Relaxed surfaces of KZr12C16Sc8Cl6S2 (C2/m)

Miller indices refer to the conventional cell with roughly a = 11.7 Å, b = 6.7 Å, c = 18.8 Å, beta = 90.0°. A slab's termination, or an adsorbate's site, needn't be the most stable one. Unless it was free, the lattice is the bulk crystal's, which may come from another functional.

A (001) slab with H added as an adsorbate (32 C, 12 Cl, 1 H, 2 K, 4 S, 16 Sc and 24 Zr atoms), relaxed in RPBE with the first 49 atoms held:
91
Lattice="6.7919 0 0 0.0046 11.7666 0 0 0 34.9133" pbc="T T F"
K 5.543 8.571 6.906
Cl 5.707 0.62 9.149
Cl 2.312 6.515 9.139
Cl 5.72 6.49 9.126
Cl 0.638 9.452 9.125
Cl 2.319 0.625 9.158
S 0.616 3.565 9.244
Cl 4.014 3.56 9.157
S 3.992 9.461 9.229
Sc 0.618 1.643 10.83
Sc 2.282 4.522 10.83
Sc 5.745 4.507 10.842
Sc 4.012 1.607 10.877
Sc 0.627 7.483 10.898
Sc 4.008 7.525 10.853
Sc 2.352 10.432 10.861
Sc 5.68 10.422 10.853
C 2.328 2.577 12.138
C 5.698 2.576 12.137
C 0.618 5.543 12.133
C 4.015 5.529 12.134
C 2.306 8.462 12.127
C 5.725 8.461 12.123
C 0.619 11.406 12.132
C 4.017 11.42 12.131
Zr 2.311 0.628 13.479
Zr 5.714 0.626 13.478
Zr 0.619 3.565 13.491
Zr 4.013 3.568 13.476
Zr 2.32 6.504 13.478
Zr 5.71 6.504 13.474
Zr 0.62 9.455 13.477
Zr 4.016 9.451 13.495
C 0.617 1.606 14.849
C 2.315 4.546 14.85
C 4.015 7.49 14.85
C 2.32 10.429 14.85
C 5.713 10.428 14.849
C 4.013 1.605 14.856
C 5.713 4.546 14.85
C 0.619 7.488 14.856
Zr 2.315 2.586 16.209
Zr 5.711 2.586 16.207
Zr 0.618 5.527 16.207
Zr 4.014 5.527 16.207
Zr 2.317 8.469 16.206
Zr 5.714 8.469 16.205
Zr 0.621 11.411 16.207
Zr 4.017 11.411 16.207
C 2.315 0.625 17.568
C 5.71 0.624 17.567
C 0.618 3.571 17.569
C 4.014 3.569 17.571
C 2.318 6.509 17.568
C 5.712 6.509 17.569
C 0.62 9.449 17.564
C 4.016 9.447 17.568
Zr 0.617 1.603 18.929
Zr 4.013 1.605 18.913
Zr 2.319 4.547 18.929
Zr 5.709 4.547 18.925
Zr 0.618 7.487 18.921
Zr 4.016 7.486 18.917
Zr 2.318 10.434 18.922
Zr 5.715 10.432 18.92
C 2.304 2.593 20.293
C 5.722 2.592 20.288
C 0.619 5.534 20.316
C 4.013 5.54 20.302
C 2.318 8.474 20.3
C 5.713 8.473 20.299
C 0.622 11.398 20.296
C 4.016 11.401 20.284
Sc 2.35 0.638 21.549
Sc 5.677 0.628 21.539
Sc 4.021 3.522 21.548
Sc 0.61 3.573 21.508
Sc 2.327 6.539 21.526
Sc 5.702 6.524 21.537
Sc 0.619 9.441 21.512
Sc 4.017 9.45 21.516
S 4.038 1.586 23.189
Cl 0.598 1.602 23.29
Cl 5.717 4.547 23.268
Cl 2.311 4.572 23.279
Cl 4.014 7.503 23.252
Cl 2.312 10.417 23.269
Cl 5.72 10.413 23.26
S 0.618 7.329 23.416
H 0.609 8.61 23.849
K 2.483 2.495 25.49

A (001) slab with H added as an adsorbate (32 C, 12 Cl, 1 H, 2 K, 4 S, 16 Sc and 24 Zr atoms), relaxed in RPBE with the first 49 atoms held:
91
Lattice="6.7919 0 0 0.0046 11.7666 0 0 0 34.9133" pbc="T T F"
K 5.543 8.571 6.906
Cl 5.707 0.62 9.149
Cl 2.312 6.515 9.139
Cl 5.72 6.49 9.126
Cl 0.638 9.452 9.125
Cl 2.319 0.625 9.158
S 0.616 3.565 9.244
Cl 4.014 3.56 9.157
S 3.992 9.461 9.229
Sc 0.618 1.643 10.83
Sc 2.282 4.522 10.83
Sc 5.745 4.507 10.842
Sc 4.012 1.607 10.877
Sc 0.627 7.483 10.898
Sc 4.008 7.525 10.853
Sc 2.352 10.432 10.861
Sc 5.68 10.422 10.853
C 2.328 2.577 12.138
C 5.698 2.576 12.137
C 0.618 5.543 12.133
C 4.015 5.529 12.134
C 2.306 8.462 12.127
C 5.725 8.461 12.123
C 0.619 11.406 12.132
C 4.017 11.42 12.131
Zr 2.311 0.628 13.479
Zr 5.714 0.626 13.478
Zr 0.619 3.565 13.491
Zr 4.013 3.568 13.476
Zr 2.32 6.504 13.478
Zr 5.71 6.504 13.474
Zr 0.62 9.455 13.477
Zr 4.016 9.451 13.495
C 0.617 1.606 14.849
C 2.315 4.546 14.85
C 4.015 7.49 14.85
C 2.32 10.429 14.85
C 5.713 10.428 14.849
C 4.013 1.605 14.856
C 5.713 4.546 14.85
C 0.619 7.488 14.856
Zr 2.315 2.586 16.209
Zr 5.711 2.586 16.207
Zr 0.618 5.527 16.207
Zr 4.014 5.527 16.207
Zr 2.317 8.469 16.206
Zr 5.714 8.469 16.205
Zr 0.621 11.411 16.207
Zr 4.017 11.411 16.207
C 2.315 0.625 17.568
C 5.71 0.625 17.567
C 0.618 3.571 17.568
C 4.013 3.568 17.571
C 2.317 6.509 17.567
C 5.712 6.508 17.568
C 0.62 9.45 17.566
C 4.016 9.448 17.568
Zr 0.618 1.604 18.928
Zr 4.013 1.604 18.913
Zr 2.318 4.543 18.924
Zr 5.71 4.543 18.92
Zr 0.618 7.491 18.931
Zr 4.016 7.489 18.915
Zr 2.319 10.435 18.922
Zr 5.714 10.433 18.92
C 2.305 2.595 20.295
C 5.722 2.594 20.29
C 0.619 5.527 20.311
C 4.012 5.527 20.299
C 2.321 8.474 20.301
C 5.71 8.473 20.299
C 0.623 11.418 20.292
C 4.017 11.402 20.284
Sc 5.676 0.63 21.54
Sc 0.61 3.569 21.509
Sc 2.343 6.508 21.515
Sc 5.686 6.495 21.525
Sc 0.619 9.485 21.525
Sc 4.018 9.45 21.522
Sc 2.352 0.64 21.551
Sc 4.02 3.519 21.551
S 4.042 1.59 23.189
S 0.619 7.491 23.159
Cl 0.596 1.603 23.291
Cl 5.718 4.55 23.284
Cl 2.306 4.571 23.305
Cl 4.014 7.486 23.267
Cl 2.318 10.426 23.273
Cl 5.718 10.421 23.262
H 0.626 7.572 24.503
K 2.476 2.443 25.479

A (001) slab (32 C, 12 Cl, 2 K, 4 S, 16 Sc and 24 Zr atoms), relaxed in RPBE with the first 49 atoms held:
90
Lattice="6.7919 0 0 0.0046 11.7666 0 0 0 34.9133" pbc="T T F"
K 5.543 8.571 6.906
Cl 5.707 0.62 9.149
Cl 2.312 6.515 9.139
Cl 5.72 6.49 9.126
Cl 0.638 9.452 9.125
Cl 2.319 0.625 9.158
S 0.616 3.565 9.244
Cl 4.014 3.56 9.157
S 3.992 9.461 9.229
Sc 0.618 1.643 10.83
Sc 2.282 4.522 10.83
Sc 5.745 4.507 10.842
Sc 4.012 1.607 10.877
Sc 0.627 7.483 10.898
Sc 4.008 7.525 10.853
Sc 2.352 10.432 10.861
Sc 5.68 10.422 10.853
C 2.328 2.577 12.138
C 5.698 2.576 12.137
C 0.618 5.543 12.133
C 4.015 5.529 12.134
C 2.306 8.462 12.127
C 5.725 8.461 12.123
C 0.619 11.406 12.132
C 4.017 11.42 12.131
Zr 2.311 0.628 13.479
Zr 5.714 0.626 13.478
Zr 0.619 3.565 13.491
Zr 4.013 3.568 13.476
Zr 2.32 6.504 13.478
Zr 5.71 6.504 13.474
Zr 0.62 9.455 13.477
Zr 4.016 9.451 13.495
C 0.617 1.606 14.849
C 2.315 4.546 14.85
C 4.015 7.49 14.85
C 2.32 10.429 14.85
C 5.713 10.428 14.849
C 4.013 1.605 14.856
C 5.713 4.546 14.85
C 0.619 7.488 14.856
Zr 2.315 2.586 16.209
Zr 5.711 2.586 16.207
Zr 0.618 5.527 16.207
Zr 4.014 5.527 16.207
Zr 2.317 8.469 16.206
Zr 5.714 8.469 16.205
Zr 0.621 11.411 16.207
Zr 4.017 11.411 16.207
C 2.316 0.627 17.565
C 5.709 0.626 17.564
C 0.618 3.567 17.558
C 4.013 3.565 17.564
C 2.315 6.509 17.563
C 5.714 6.509 17.564
C 0.62 9.448 17.564
C 4.016 9.45 17.557
Zr 0.617 1.599 18.935
Zr 4.012 1.603 18.918
Zr 2.319 4.55 18.938
Zr 5.709 4.55 18.935
Zr 0.618 7.49 18.92
Zr 4.016 7.486 18.936
Zr 2.315 10.43 18.935
Zr 5.717 10.428 18.933
C 2.304 2.595 20.29
C 5.722 2.594 20.286
C 0.619 5.512 20.279
C 4.014 5.526 20.279
C 2.33 8.479 20.276
C 5.701 8.478 20.275
C 0.622 11.415 20.28
C 4.016 11.401 20.281
Sc 0.61 3.571 21.514
Sc 4.017 9.448 21.534
Sc 2.349 0.634 21.56
Sc 5.676 0.625 21.552
Sc 4.021 3.529 21.559
Sc 2.282 6.548 21.57
Sc 5.748 6.534 21.581
Sc 0.618 9.41 21.581
S 4.036 1.594 23.184
S 0.62 7.489 23.169
Cl 0.598 1.605 23.288
Cl 5.718 4.541 23.273
Cl 2.309 4.566 23.287
Cl 4.015 7.496 23.254
Cl 2.321 10.435 23.262
Cl 5.709 10.431 23.254
K 2.484 2.492 25.506

A (001) slab with OH added as an adsorbate (32 C, 12 Cl, 1 H, 2 K, 1 O, 4 S, 16 Sc and 24 Zr atoms), relaxed in RPBE with the first 49 atoms held:
92
Lattice="6.7919 0 0 0.0046 11.7666 0 0 0 34.9133" pbc="T T F"
K 5.543 8.571 6.906
Cl 5.707 0.62 9.149
Cl 2.312 6.515 9.139
Cl 5.72 6.49 9.126
Cl 0.638 9.452 9.125
Cl 2.319 0.625 9.158
S 0.616 3.565 9.244
Cl 4.014 3.56 9.157
S 3.992 9.461 9.229
Sc 0.618 1.643 10.83
Sc 2.282 4.522 10.83
Sc 5.745 4.507 10.842
Sc 4.012 1.607 10.877
Sc 0.627 7.483 10.898
Sc 4.008 7.525 10.853
Sc 2.352 10.432 10.861
Sc 5.68 10.422 10.853
C 2.328 2.577 12.138
C 5.698 2.576 12.137
C 0.618 5.543 12.133
C 4.015 5.529 12.134
C 2.306 8.462 12.127
C 5.725 8.461 12.123
C 0.619 11.406 12.132
C 4.017 11.42 12.131
Zr 2.311 0.628 13.479
Zr 5.714 0.626 13.478
Zr 0.619 3.565 13.491
Zr 4.013 3.568 13.476
Zr 2.32 6.504 13.478
Zr 5.71 6.504 13.474
Zr 0.62 9.455 13.477
Zr 4.016 9.451 13.495
C 0.617 1.606 14.849
C 2.315 4.546 14.85
C 4.015 7.49 14.85
C 2.32 10.429 14.85
C 5.713 10.428 14.849
C 4.013 1.605 14.856
C 5.713 4.546 14.85
C 0.619 7.488 14.856
Zr 2.315 2.586 16.209
Zr 5.711 2.586 16.207
Zr 0.618 5.527 16.207
Zr 4.014 5.527 16.207
Zr 2.317 8.469 16.206
Zr 5.714 8.469 16.205
Zr 0.621 11.411 16.207
Zr 4.017 11.411 16.207
C 4.016 9.445 17.549
C 2.314 0.625 17.558
C 5.711 0.625 17.558
C 0.618 3.565 17.554
C 4.013 3.567 17.551
C 2.316 6.511 17.562
C 5.714 6.511 17.561
C 0.62 9.444 17.554
Zr 0.617 1.6 18.917
Zr 4.013 1.599 18.938
Zr 2.313 4.545 18.946
Zr 5.715 4.545 18.947
Zr 0.619 7.482 18.933
Zr 4.015 7.485 18.946
Zr 2.318 10.434 18.951
Zr 5.714 10.434 18.951
C 0.62 11.403 20.244
C 2.311 2.594 20.255
C 5.716 2.594 20.255
C 0.618 5.513 20.265
C 4.015 5.523 20.27
C 2.332 8.479 20.278
C 5.699 8.479 20.278
C 4.017 11.393 20.256
Sc 2.279 0.676 21.611
Sc 5.746 0.677 21.611
Sc 0.618 3.483 21.573
Sc 4.013 3.54 21.571
Sc 2.283 6.516 21.597
Sc 5.747 6.517 21.597
Sc 0.62 9.405 21.592
Sc 4.016 9.459 21.553
O 0.618 1.602 22.666
S 4.01 1.601 23.142
S 0.619 7.484 23.163
Cl 4.015 7.493 23.25
Cl 2.301 4.512 23.251
Cl 5.727 4.511 23.253
Cl 2.306 10.457 23.254
Cl 5.727 10.458 23.256
H 0.627 1.614 23.679
Cl 0.648 1.636 25.795
K 4.272 1.652 26.196
